Relaxed point defects in Ca5Al2Si2N8 (Pbcn)

Each is one defect in a periodic cell, named by the atoms that it adds and removes. Nearby atoms may have rearranged, and its site needn't be the most stable one. Unless it was free, the lattice is the bulk crystal's, which may come from another functional.

Si in place of one N atom (Al16Ca40N63Si17, charge +2, atomic moments summing to 0.4 μB), relaxed in r2SCAN:
136
Lattice="9.2255 -6.1406 0 9.2255 6.1406 0 0 0 15.4479" pbc="T T T"
N 10.523 2.959 0.027
N 10.531 -3.14 0.106
N 3.323 -0.098 0.096
N 12.533 -0.067 0.062
Si 9.171 2.465 1.041
Si 9.177 -3.652 1.112
Si 4.682 -0.605 1.099
Si 13.886 -0.579 1.065
Ca 12.536 2.283 1.149
Ca 12.54 -3.858 1.165
Ca 1.304 -0.797 1.154
Ca 10.533 -0.774 1.157
N 8.807 -5.288 1.384
N 5.053 -2.232 1.396
N 14.261 -2.211 1.351
N 8.791 0.85 1.392
Ca 16.629 -1.078 1.477
Ca 6.433 -4.14 1.56
Ca 7.414 -1.075 1.618
Ca 6.42 1.985 1.551
N 9.094 3.519 2.41
N 9.078 -2.666 2.537
N 4.813 0.385 2.516
N 13.974 0.434 2.47
N 11.836 -3.945 3.621
N 2.075 -0.882 3.614
N 11.281 -0.89 3.643
N 11.778 2.19 3.601
Al 10.569 3.561 3.614
Al 10.599 -2.605 3.663
Al 3.299 0.495 3.672
Al 12.493 0.499 3.654
Ca 9.101 -5.422 3.801
Ca 4.664 -2.286 3.845
Ca 13.879 -2.265 3.812
N 16.319 -0.939 3.924
Ca 9.255 0.807 3.857
Al 7.914 3.532 3.894
Al 15.16 0.5 3.985
N 6.717 -3.988 4.11
Al 7.918 -2.605 4.08
Al 5.979 0.488 4.058
N 6.695 2.185 4.119
N 7.188 -0.91 4.181
N 9.362 3.386 5.129
N 4.471 0.421 5.248
N 13.698 0.411 5.218
N 9.452 -2.874 5.271
Ca 1.969 -1.299 6.04
Ca 12.047 -4.087 6.099
Ca 11.049 -1.057 6.105
Ca 12.072 1.967 6.122
Ca 7.253 4.8 6.231
N 4.242 -2.237 6.343
N 13.509 -2.217 6.332
N 9.66 0.799 6.324
Ca 5.99 -3.879 6.553
Ca 7.886 -0.735 6.585
Si 4.576 -0.599 6.649
Ca 5.867 2.144 6.577
Si 9.289 2.429 6.564
Si 13.753 -0.564 6.65
Si 9.261 -3.504 6.852
Si 9.184 -5.831 6.972
N 7.935 2.956 7.607
N 7.901 -2.936 7.742
N 5.916 -0.078 7.681
N 15.121 -0.102 7.68
N 10.546 3.104 7.722
N 3.323 0.084 7.793
N 12.535 0.1 7.788
N 10.538 -2.84 7.886
Si 9.205 3.74 8.626
N 9.07 5.526 8.578
Si 4.679 0.581 8.83
Si 13.897 0.595 8.825
Si 9.179 -2.354 8.94
Ca 12.571 -2.203 8.931
Ca 10.547 0.797 8.855
Ca 12.529 3.852 8.898
Ca 1.6 1.017 9.127
N 5.006 2.222 9.125
N 14.276 2.219 9.123
N 8.808 -0.746 9.233
Ca 16.642 1.135 9.283
Ca 6.397 -1.981 9.356
Ca 7.417 1.107 9.354
Ca 6.409 4.088 9.373
N 4.774 -0.408 10.243
N 13.968 -0.436 10.213
N 9.005 3.014 10.189
N 9.092 -3.463 10.263
N 11.255 0.925 11.261
N 11.765 3.981 11.323
N 11.747 -2.171 11.363
Al 3.299 -0.503 11.441
Al 12.461 -0.476 11.392
N 2.096 0.903 11.431
Al 10.539 2.625 11.353
Al 10.555 -3.547 11.499
Ca 9.21 -0.781 11.633
Ca 4.583 2.25 11.628
Ca 13.817 2.276 11.6
Ca 9.285 5.342 11.665
Al 7.887 -3.586 11.791
Al 5.972 -0.498 11.795
Al 15.144 -0.496 11.772
N 16.417 0.84 11.771
N 7.176 0.906 11.814
Al 7.857 2.621 11.789
N 6.693 -2.194 11.862
N 6.607 3.947 11.854
N 13.636 -0.36 12.929
N 9.385 2.68 12.902
N 9.366 -3.511 13.002
N 4.475 -0.421 12.97
Ca 11.045 1.082 13.825
Ca 12.029 -1.981 13.888
Ca 1.823 1.076 13.931
Ca 12.028 4.14 13.873
N 9.662 -0.848 14.073
N 4.178 2.211 14.083
N 13.414 2.246 14.059
N 9.638 5.29 14.066
Ca 5.925 -2.271 14.299
Ca 7.916 0.779 14.289
Ca 17.148 0.808 14.28
Si 9.279 3.649 14.333
Ca 5.902 3.856 14.276
Si 9.284 -2.473 14.391
Si 4.562 0.584 14.38
Si 13.771 0.615 14.351
N 15.131 0.1 15.346
N 7.922 3.125 15.326
N 7.933 -2.967 15.408
N 5.918 0.081 15.385

Si in place of one N atom (Al16Ca40N63Si17, charge +4, atomic moments summing to 0.6 μB), relaxed in r2SCAN:
136
Lattice="9.2255 -6.1406 0 9.2255 6.1406 0 0 0 15.4479" pbc="T T T"
N 12.566 -0.184 0.066
N 10.525 2.907 0.056
Si 9.021 -3.356 1.043
Ca 3.734 2.338 0.961
Ca 10.496 -0.672 1.146
Si 4.646 -0.573 1.09
Si 13.944 -0.567 1.092
Si 9.164 2.463 1.069
Ca 10.64 5.074 1.078
Ca 12.541 2.236 1.155
N 5.044 -2.197 1.419
N 14.434 -2.159 1.429
N 8.78 0.859 1.416
Ca 16.686 -1.054 1.525
N 8.938 -5.079 1.574
Ca 6.389 -4.097 1.656
Ca 7.304 -0.92 1.663
Ca 6.545 2.044 1.669
Si 10.627 -4.632 1.862
N 8.918 -2.396 2.449
N 4.727 0.493 2.477
N 13.988 0.463 2.487
N 9.02 3.493 2.469
N 11.366 -4.088 3.331
N 2.043 -0.902 3.535
Al 10.428 -2.459 3.641
N 11.319 -0.9 3.576
Al 3.215 0.47 3.623
N 11.718 2.187 3.579
Al 12.479 0.519 3.658
Al 10.52 3.571 3.66
Ca 4.565 -2.25 3.874
Ca 14.007 -2.13 3.899
Ca 9.224 0.857 3.88
Ca 8.961 -5.377 4.101
N 6.704 -3.947 4.114
Al 7.793 -2.48 4.084
N 16.331 -0.85 4.112
Al 15.134 0.545 4.054
Al 5.871 0.578 4.09
N 6.642 2.244 4.148
Al 7.866 3.615 4.061
N 7.047 -0.821 4.178
N 9.348 -2.656 5.192
N 13.646 0.419 5.214
N 4.312 0.474 5.207
N 9.368 3.516 5.215
Ca 1.81 -1.068 6.133
Ca 11.057 -1.058 6.117
Ca 12.008 2.012 6.115
Ca 12.002 -4.141 6.246
N 4.184 -2.201 6.318
N 13.384 -2.221 6.31
N 9.669 0.867 6.317
N 9.649 -5.279 6.373
Ca 5.905 -3.878 6.542
Ca 7.926 -0.73 6.542
Si 9.271 -3.641 6.64
Si 4.525 -0.565 6.619
Si 13.768 -0.59 6.628
Ca 5.908 2.307 6.596
Si 9.276 2.493 6.621
Ca 17.137 -0.829 6.652
N 7.917 -3.155 7.636
N 5.903 -0.061 7.588
N 15.13 -0.101 7.631
N 7.927 2.972 7.649
N 10.51 -2.958 7.788
N 12.542 0.082 7.795
N 10.522 3.165 7.773
N 3.322 0.062 7.851
Si 9.159 -2.484 8.811
Si 4.707 0.552 8.829
Si 13.904 0.573 8.798
Ca 10.527 0.792 8.804
Si 9.175 3.638 8.806
Ca 12.54 -2.292 8.884
Ca 1.297 0.747 8.897
Ca 12.526 3.82 8.855
Ca 6.401 -1.989 9.075
N 8.761 -0.859 9.108
N 5.045 2.188 9.133
N 14.283 2.207 9.104
N 8.788 5.265 9.12
Ca 7.394 1.066 9.332
Ca 16.617 1.057 9.315
Ca 6.443 4.117 9.335
N 9.077 -3.508 10.221
N 4.957 -0.5 10.245
N 14.036 -0.426 10.213
N 9.091 2.617 10.204
N 11.764 -2.216 11.281
N 2.162 0.816 11.311
N 11.368 0.857 11.301
Al 10.602 2.53 11.347
N 11.826 3.9 11.283
Al 10.625 -3.639 11.366
Ca 9.36 -0.66 11.442
Al 3.386 -0.578 11.354
Al 12.537 -0.566 11.363
Ca 13.679 2.094 11.53
Ca 4.645 2.207 11.565
Ca 9.247 5.252 11.553
Al 8.013 -3.637 11.779
Al 15.193 -0.514 11.769
N 16.323 0.944 11.839
Al 7.939 2.573 11.771
Al 6.132 -0.533 11.889
N 7.194 0.919 11.858
N 6.763 3.977 11.855
N 7.328 -2.013 12.533
N 4.551 -0.524 12.931
N 13.68 -0.481 12.94
N 9.464 2.665 12.915
N 9.527 -3.584 13
Ca 11.847 -2.058 13.723
Si 8.706 -2.249 13.793
Ca 1.847 0.925 13.799
Ca 11.061 1.039 13.836
Ca 11.991 4.044 13.75
N 9.672 -0.885 14.047
N 4.111 2.158 14.046
N 13.361 2.155 14.042
N 9.609 5.268 14.124
Ca 17.127 0.795 14.185
Ca 5.92 3.852 14.226
Si 4.568 0.517 14.319
Si 13.78 0.533 14.342
Ca 7.906 0.791 14.274
Si 9.271 3.616 14.339
Ca 5.757 -2.324 14.419
N 7.941 -2.948 15.248
N 7.927 3.115 15.337
N 3.339 -0.235 15.427
N 5.896 0.146 15.403
N 15.17 0.135 15.373

Si in place of one Ca atom (Al16Ca39N64Si17, charge +2), loosely relaxed in r2SCAN:
136
Lattice="9.2255 -6.1406 0 9.2255 6.1406 0 0 0 15.4479" pbc="T T T"
N 7.927 -3.2 0.025
N 3.321 -0.095 0.08
N 12.552 -0.085 0.089
N 10.526 3.005 0.073
N 10.486 -3.348 0.174
Ca 12.595 -3.842 1.145
Si 4.682 -0.561 1.089
Si 13.918 -0.561 1.091
Si 9.183 2.514 1.096
Ca 10.525 -0.767 1.184
Ca 12.51 2.325 1.169
Si 9.17 -3.653 1.315
Ca 1.34 -0.666 1.349
N 5.052 -2.191 1.405
N 14.317 -2.174 1.403
N 8.817 0.893 1.418
Ca 6.366 -4.095 1.548
Ca 16.682 -1.048 1.487
Ca 7.401 -1.001 1.582
Ca 6.455 2.049 1.587
N 8.823 -5.172 2.171
N 9.091 -2.413 2.493
N 4.805 0.487 2.475
N 14.016 0.464 2.503
N 9.09 3.576 2.475
N 11.876 -3.82 3.576
N 2.286 -0.941 3.573
N 11.349 -0.841 3.628
Al 3.282 0.6 3.641
N 11.746 2.203 3.598
Al 10.585 -2.515 3.677
Al 12.499 0.553 3.667
Al 10.596 3.616 3.654
Ca 13.719 -2.257 3.822
Ca 4.495 -2.074 3.838
Ca 9.297 0.822 3.853
Si 8.382 -5.294 3.955
Al 7.946 -2.426 4.027
Al 15.109 0.537 4.03
Al 5.951 0.614 4.047
Al 7.945 3.668 4.018
N 7.024 -4.095 4.099
N 7.071 -0.84 4.119
N 16.59 -0.632 4.061
N 6.673 2.339 4.12
N 9.386 -2.429 5.229
N 4.448 0.489 5.218
N 13.711 0.479 5.234
N 9.407 3.562 5.214
N 9.288 -5.187 5.543
Ca 1.777 -0.946 6.002
Ca 12.051 -4.069 6.073
Ca 11.029 -1.012 6.135
Ca 12 2.062 6.113
N 4.185 -2.186 6.299
N 13.403 -2.183 6.306
N 9.639 0.895 6.303
Si 9.198 -3.65 6.42
Ca 7.917 -0.749 6.545
Ca 5.858 -3.854 6.604
Ca 17.117 -0.8 6.585
Si 4.544 -0.555 6.608
Si 13.773 -0.567 6.637
Ca 5.908 2.311 6.564
Si 9.282 2.52 6.609
N 7.908 -3.266 7.566
N 5.896 -0.078 7.639
N 7.923 3.01 7.626
N 10.478 -3.258 7.683
N 15.126 -0.103 7.655
N 3.285 0.103 7.763
N 12.524 0.091 7.786
N 10.528 3.162 7.775
Si 9.163 -2.618 8.72
Si 4.656 0.583 8.796
Si 13.874 0.57 8.817
Si 9.182 3.67 8.778
Ca 12.484 -2.31 8.867
Ca 10.526 0.795 8.87
Ca 12.52 3.867 8.853
N 8.865 -0.957 8.994
N 8.864 5.332 9.005
Ca 1.405 0.775 9.053
N 5.005 2.218 9.103
N 14.252 2.205 9.089
Ca 6.429 -2.027 9.297
Ca 7.426 1.028 9.3
Ca 16.618 1.021 9.309
Ca 6.412 4.093 9.323
N 9.075 -3.549 10.194
N 13.962 -0.451 10.214
N 4.773 -0.43 10.206
N 9.047 2.688 10.207
N 11.734 -2.231 11.35
N 11.24 0.828 11.347
N 11.763 3.916 11.325
Al 10.55 -3.627 11.431
Al 3.29 -0.555 11.409
Al 12.468 -0.542 11.399
N 2.079 0.835 11.377
Al 10.553 2.538 11.394
Ca 9.229 -0.897 11.578
Ca 4.576 2.225 11.582
Ca 13.828 2.25 11.575
Ca 9.219 5.253 11.589
Al 7.88 -3.615 11.735
N 6.695 -2.224 11.811
Al 5.963 -0.535 11.764
Al 15.14 -0.546 11.758
N 7.2 0.828 11.821
N 16.351 0.844 11.787
Al 7.882 2.539 11.774
N 6.671 3.921 11.833
N 9.354 -3.552 12.974
N 4.467 -0.449 12.951
N 13.656 -0.44 12.959
N 9.389 2.697 12.953
Ca 12.001 -2.036 13.867
Ca 1.813 1.01 13.886
Ca 11.019 1.036 13.869
Ca 12.019 4.115 13.888
Ca 17.038 0.805 14.097
N 4.185 2.206 14.062
N 13.422 2.218 14.06
N 9.615 -0.972 14.185
N 9.543 5.342 14.17
Ca 5.939 -2.288 14.285
Ca 7.929 0.779 14.288
Ca 5.914 3.841 14.265
Si 4.562 0.573 14.352
Si 13.774 0.585 14.359
Si 9.265 3.677 14.389
Si 9.27 -2.625 14.453
N 5.926 0.082 15.357
N 15.156 0.116 15.376
N 7.917 3.145 15.38

Si in place of one Ca atom (Al16Ca39N64Si17, charge +1, atomic moments summing to 0.5 μB), loosely relaxed in r2SCAN:
136
Lattice="9.2255 -6.1406 0 9.2255 6.1406 0 0 0 15.4479" pbc="T T T"
N 10.531 -3.114 0.059
N 3.315 -0.064 0.093
N 12.552 -0.061 0.099
N 10.528 3.008 0.078
Ca 12.563 -3.808 1.122
Si 9.163 -3.602 1.059
Si 4.685 -0.557 1.087
Si 13.922 -0.555 1.084
Si 9.179 2.529 1.093
N 8.724 -5.224 1.217
Ca 10.526 -0.758 1.151
Ca 12.535 2.333 1.157
Ca 1.288 -0.641 1.31
N 5.065 -2.19 1.404
N 14.305 -2.172 1.411
N 8.8 0.902 1.41
Ca 6.463 -4.114 1.505
Ca 16.687 -0.999 1.53
Ca 7.397 -1.019 1.573
Ca 6.45 2.053 1.582
N 9.06 -2.565 2.453
N 4.826 0.467 2.486
N 14.059 0.451 2.513
N 9.076 3.564 2.498
N 11.879 -3.866 3.577
Al 10.563 -2.592 3.636
N 2.3 -0.968 3.592
N 11.33 -0.891 3.583
Al 12.496 0.512 3.645
Al 3.3 0.567 3.642
N 11.737 2.164 3.584
Al 10.605 3.597 3.646
Ca 13.714 -2.299 3.826
Ca 4.502 -2.094 3.834
Ca 9.3 0.832 3.841
Al 7.969 -2.508 4.024
N 7.089 -0.901 4.125
Al 15.122 0.512 4.057
Al 5.969 0.57 4.051
N 6.694 2.29 4.134
Al 7.956 3.628 4.063
N 7.054 -4.159 4.224
N 16.575 -0.693 4.228
Si 8.426 -5.377 4.359
N 9.415 -2.531 5.234
N 13.684 0.443 5.228
N 4.461 0.478 5.227
N 9.434 3.518 5.231
N 9.255 -5.263 5.958
Ca 1.78 -0.992 6.04
Ca 12.016 -4.086 6.077
Ca 11.039 -1.038 6.099
Ca 12.006 2.039 6.105
N 4.177 -2.195 6.304
N 13.393 -2.206 6.307
N 9.655 0.862 6.3
Ca 7.907 -0.764 6.55
Ca 5.87 -3.853 6.633
Si 9.199 -3.621 6.55
Si 4.54 -0.565 6.615
Si 13.763 -0.587 6.64
Ca 5.894 2.286 6.574
Si 9.293 2.482 6.625
Ca 7.858 5.231 6.718
N 7.887 -3.162 7.615
N 5.886 -0.087 7.649
N 7.929 2.952 7.647
N 10.48 -3.178 7.747
N 15.115 -0.109 7.657
N 3.274 0.103 7.766
N 12.524 0.072 7.795
N 10.526 3.143 7.796
Si 9.152 -2.554 8.777
Si 4.644 0.581 8.803
Si 13.876 0.565 8.819
Si 9.177 3.634 8.81
Ca 12.492 -2.313 8.875
Ca 10.535 0.784 8.877
Ca 12.519 3.857 8.87
Ca 1.352 0.771 9.02
N 8.847 -0.904 9.056
N 5.008 2.213 9.104
N 14.252 2.201 9.092
N 8.825 5.286 9.052
Ca 6.416 -2.023 9.322
Ca 7.406 1.024 9.321
Ca 16.607 1.026 9.346
Ca 6.41 4.08 9.372
N 9.047 -3.537 10.2
N 4.752 -0.436 10.206
N 13.996 -0.444 10.219
N 9.037 2.646 10.222
N 11.749 -2.216 11.305
N 2.068 0.86 11.338
N 11.293 0.86 11.304
N 11.744 3.929 11.314
Al 10.547 -3.599 11.404
Al 3.262 -0.539 11.401
Al 12.486 -0.533 11.382
Al 10.55 2.539 11.393
Ca 9.24 -0.842 11.572
Ca 4.578 2.217 11.59
Ca 13.799 2.241 11.588
Ca 9.207 5.277 11.614
Al 7.872 -3.604 11.772
N 6.669 -2.218 11.814
Al 5.938 -0.532 11.767
Al 15.159 -0.531 11.788
N 7.15 0.845 11.825
N 16.369 0.849 11.824
Al 7.872 2.532 11.787
N 6.671 3.922 11.845
N 9.379 -3.48 12.939
N 4.438 -0.418 12.947
N 13.65 -0.415 12.95
N 9.38 2.642 12.954
Ca 12.013 -1.997 13.844
Ca 11.051 1.076 13.847
Ca 1.797 1.063 13.881
Ca 12.002 4.157 13.891
N 9.675 -0.83 14.025
N 9.651 5.292 14.028
N 4.182 2.23 14.057
N 13.407 2.231 14.061
Si 9.28 -2.451 14.338
Ca 5.909 -2.257 14.262
Ca 7.936 0.794 14.283
Ca 17.156 0.8 14.264
Ca 5.922 3.869 14.278
Si 4.55 0.598 14.355
Si 13.775 0.6 14.355
Si 9.288 3.672 14.36
N 7.918 -2.899 15.342
N 5.913 0.107 15.352
N 15.14 0.113 15.356
N 7.932 3.19 15.377

Si in place of one Al atom (Al31Ca80N128Si33, charge +1), relaxed in r2SCAN:
272
Lattice="9.2255 -12.2812 0 9.2255 12.2812 0 0 0 15.4479" pbc="T T T"
N 10.536 -9.304 0.066
N 12.534 -6.229 0.082
N 10.524 -3.152 0.076
N 3.313 -0.079 0.084
N 12.54 -0.08 0.077
N 10.528 2.989 0.077
N 12.544 6.055 0.073
N 10.523 9.126 0.076
Si 9.172 -9.794 1.073
Si 9.167 -3.64 1.089
Si 4.671 -0.573 1.092
Si 13.895 -0.573 1.09
Si 9.172 2.499 1.09
Si 4.671 5.567 1.09
Si 13.902 5.569 1.086
Si 9.166 8.638 1.09
Ca 10.526 -6.907 1.172
Ca 3.31 -3.847 1.158
Ca 12.534 -3.843 1.16
Ca 1.305 -0.785 1.168
Ca 10.529 -0.77 1.158
Ca 3.319 2.293 1.179
Ca 12.54 2.301 1.157
Ca 10.529 5.369 1.157
N 8.801 -11.421 1.38
N 8.799 -5.272 1.388
N 5.039 -2.203 1.391
N 14.263 -2.204 1.39
N 8.799 0.869 1.392
N 5.042 3.938 1.393
N 14.283 3.939 1.384
N 8.793 7.009 1.389
Ca 7.402 -7.178 1.594
Ca 6.437 -4.109 1.601
Ca 7.405 -1.041 1.6
Ca 16.622 -1.048 1.606
Ca 6.444 2.029 1.601
Ca 15.664 2.025 1.599
Ca 7.404 5.098 1.601
Ca 6.435 8.168 1.599
N 9.048 -8.773 2.477
N 4.787 -5.698 2.493
N 14.01 -5.698 2.494
N 9.054 -2.627 2.496
N 4.785 0.446 2.495
N 14.014 0.443 2.495
N 9.056 3.516 2.495
N 9.055 9.653 2.496
N 11.291 -6.982 3.596
N 11.764 -3.913 3.597
N 2.071 -0.841 3.598
N 11.302 -0.84 3.597
N 2.533 2.227 3.596
N 11.771 2.233 3.596
N 11.301 5.302 3.596
N 11.769 8.372 3.597
Al 10.557 -8.669 3.659
Al 12.499 -5.597 3.661
Al 10.564 -2.523 3.662
Al 3.275 0.542 3.663
Al 12.503 0.547 3.662
Al 10.566 3.617 3.662
Al 12.502 6.687 3.662
Al 10.564 9.754 3.665
Ca 9.223 -11.432 3.862
Ca 9.219 -5.273 3.862
Ca 4.614 -2.217 3.862
Ca 13.837 -2.216 3.863
Ca 9.229 0.857 3.861
Ca 4.624 3.929 3.863
Ca 13.838 3.925 3.86
Ca 9.227 6.994 3.861
Al 7.883 -8.667 4.053
N 7.157 -6.979 4.121
Al 5.952 -5.594 4.058
N 6.687 -3.91 4.126
Al 7.888 -2.522 4.061
N 7.153 -0.838 4.127
N 16.382 -0.839 4.127
Al 5.952 0.547 4.06
Al 15.176 0.544 4.061
N 6.686 2.233 4.127
N 15.911 2.228 4.126
Al 7.891 3.617 4.061
N 7.152 5.3 4.128
Al 5.951 6.687 4.059
N 6.683 8.373 4.126
Al 7.889 9.755 4.061
N 9.384 -8.771 5.231
N 4.443 -5.696 5.227
N 13.666 -5.698 5.227
N 9.399 -2.627 5.227
N 4.442 0.445 5.227
N 13.669 0.443 5.23
N 9.401 3.516 5.227
N 9.398 9.655 5.229
Ca 11.049 -7.177 6.113
Ca 12.013 -4.109 6.121
Ca 1.827 -1.045 6.12
Ca 11.05 -1.039 6.123
Ca 2.793 2.029 6.109
Ca 12.019 2.03 6.124
Ca 11.052 5.101 6.124
Ca 12.015 8.169 6.126
N 9.658 -11.414 6.339
N 9.645 -5.272 6.336
N 4.181 -2.197 6.335
N 13.414 -2.203 6.338
N 9.656 0.87 6.331
N 4.185 3.937 6.331
N 13.424 3.938 6.334
N 9.653 7.011 6.334
Si 9.291 -9.786 6.64
Ca 7.925 -6.911 6.554
Ca 5.914 -3.838 6.562
Ca 15.138 -3.849 6.563
Si 9.28 -3.639 6.634
Ca 7.924 -0.77 6.564
Ca 17.147 -0.777 6.561
Si 4.553 -0.568 6.633
Si 13.783 -0.572 6.636
Ca 5.922 2.3 6.559
Ca 15.148 2.292 6.567
Si 9.287 2.5 6.632
Ca 7.925 5.367 6.564
Si 4.553 5.568 6.631
Si 13.784 5.571 6.632
Si 9.283 8.641 6.634
N 5.917 -6.218 7.644
N 7.923 -3.148 7.645
N 15.142 -0.081 7.648
N 7.93 2.989 7.644
N 7.923 9.133 7.644
N 7.951 -9.322 7.7
N 5.908 -0.08 7.65
N 5.906 6.047 7.655
N 10.541 -9.112 7.793
N 12.533 -6.053 7.796
N 10.521 -2.977 7.804
N 3.311 0.104 7.801
N 12.544 0.092 7.806
N 10.527 3.163 7.803
N 12.544 6.233 7.802
N 10.521 9.307 7.806
Si 9.205 -8.624 8.823
Si 4.672 -5.556 8.814
Si 13.882 -5.577 8.821
Si 9.164 -2.486 8.815
Si 4.669 0.591 8.811
Si 13.9 0.582 8.816
Si 9.171 3.652 8.815
Ca 3.336 3.842 8.841
Si 9.163 9.794 8.816
Ca 10.524 -5.356 8.872
Ca 3.304 -2.279 8.885
Ca 12.534 -2.295 8.879
Ca 1.297 0.782 8.859
Ca 10.53 0.781 8.879
Ca 12.535 3.852 8.879
Ca 10.531 6.924 8.88
N 8.803 -7.011 9.136
N 14.26 -3.951 9.134
N 5.038 -3.926 9.122
N 8.794 -0.857 9.12
N 5.048 2.217 9.121
N 14.273 2.211 9.121
N 8.8 5.281 9.12
N 8.796 11.425 9.125
Ca 6.426 -8.146 9.298
Ca 7.401 -5.081 9.314
Ca 6.429 -2.01 9.318
Ca 15.653 -2.029 9.32
Ca 16.628 1.043 9.322
Ca 7.407 1.055 9.316
Ca 6.447 4.121 9.318
Ca 7.403 7.192 9.31
N 9.048 -3.504 10.219
N 4.753 -0.414 10.226
N 14.017 -0.434 10.222
N 9.053 2.635 10.22
N 4.734 5.658 10.219
N 14.015 5.703 10.217
N 9.043 8.773 10.219
N 9.192 -9.65 10.265
N 11.682 -8.414 11.334
N 11.269 -5.317 11.32
N 11.769 -2.233 11.32
N 2.465 -2.138 11.313
N 11.306 0.85 11.319
N 2.076 0.988 11.343
N 11.759 3.929 11.318
N 11.327 7.023 11.318
Si 10.576 -9.729 11.411
Al 12.46 -6.704 11.393
Al 10.556 -3.615 11.386
Al 3.249 -0.48 11.392
Al 12.503 -0.543 11.386
Al 10.564 2.534 11.386
Al 12.505 5.61 11.385
Al 10.553 8.693 11.385
Ca 9.191 -6.949 11.589
Ca 4.619 -3.918 11.584
Ca 13.829 -3.922 11.585
Ca 9.224 -0.842 11.584
Ca 4.675 2.226 11.598
Ca 13.823 2.224 11.579
Ca 9.221 5.294 11.584
Ca 9.176 11.393 11.593
Al 7.904 -9.754 11.788
N 6.731 -8.356 11.83
Al 5.957 -6.679 11.777
N 7.152 -5.289 11.847
Al 7.88 -3.601 11.783
N 6.667 -2.22 11.849
Al 5.932 -0.536 11.785
Al 15.18 -0.534 11.785
N 16.404 0.848 11.849
N 7.131 0.855 11.849
Al 7.888 2.531 11.784
N 6.677 3.912 11.849
Al 5.925 5.589 11.779
N 7.121 6.983 11.841
Al 7.876 8.66 11.782
N 15.926 -2.212 11.853
N 9.486 -9.633 12.889
N 4.411 -0.408 12.946
N 4.41 5.679 12.948
N 13.678 5.694 12.948
N 9.387 8.769 12.95
N 9.391 -3.507 12.95
N 13.672 -0.437 12.95
N 9.396 2.631 12.95
Ca 2.787 -2.018 13.848
Ca 11.05 1.051 13.849
Ca 12.016 4.121 13.847
Ca 11.048 7.193 13.847
Ca 12.037 -8.162 13.902
Ca 11.046 -5.086 13.854
Ca 12.014 -2.02 13.851
Ca 1.836 1.045 13.884
N 9.664 -7.005 14.042
N 4.182 -3.933 14.042
N 13.402 -3.943 14.042
N 9.655 -0.86 14.049
N 13.415 2.21 14.047
N 9.654 5.28 14.047
N 9.662 11.417 14.045
N 4.192 2.217 14.062
Si 9.315 -8.63 14.341
Ca 7.924 -5.353 14.294
Ca 5.913 -2.293 14.296
Ca 15.134 -2.299 14.291
Ca 17.145 0.746 14.306
Ca 7.926 0.779 14.292
Ca 5.929 3.85 14.3
Ca 15.141 3.85 14.286
Ca 7.921 6.917 14.291
Si 4.557 -5.562 14.351
Si 13.769 -5.571 14.351
Si 9.283 -2.488 14.355
Si 4.555 0.588 14.364
Si 13.781 0.58 14.356
Si 9.286 3.65 14.355
Si 9.283 9.788 14.356
N 7.949 -9.152 15.311
N 5.915 -6.045 15.365
N 7.926 -2.977 15.368
N 5.911 0.086 15.364
N 15.137 0.088 15.369
N 7.931 3.162 15.37
N 5.905 6.225 15.358
N 7.925 9.306 15.369
